Relaxed crystal structures

Ba2TiSnO6 (Fm-3m), relaxed in HSE06:
{"group": "Fm-3m", "cell": {"a": 8.096}, "sites": [["Ba", "8c", 0.25, 0.25, 0.25], ["Ti", "4a", 0, 0, 0], ["Sn", "4b", 0.5, 0.5, 0.5], ["O", "24e", 0.2439, 0, 0]]}

Ba2PdTiO6 (Fm-3m), relaxed in HSE06:
{"group": "Fm-3m", "cell": {"a": 7.959}, "sites": [["Ba", "8c", 0.25, 0.25, 0.25], ["Ti", "4a", 0, 0, 0], ["Pd", "4b", 0.5, 0.5, 0.5], ["O", "24e", 0.2472, 0, 0]]}

Ba2PtTiO6 (Fm-3m), relaxed in HSE06:
{"group": "Fm-3m", "cell": {"a": 7.978}, "sites": [["Ba", "8c", 0.25, 0.25, 0.25], ["Ti", "4a", 0, 0, 0], ["Pt", "4b", 0.5, 0.5, 0.5], ["O", "24e", 0.2466, 0, 0]]}
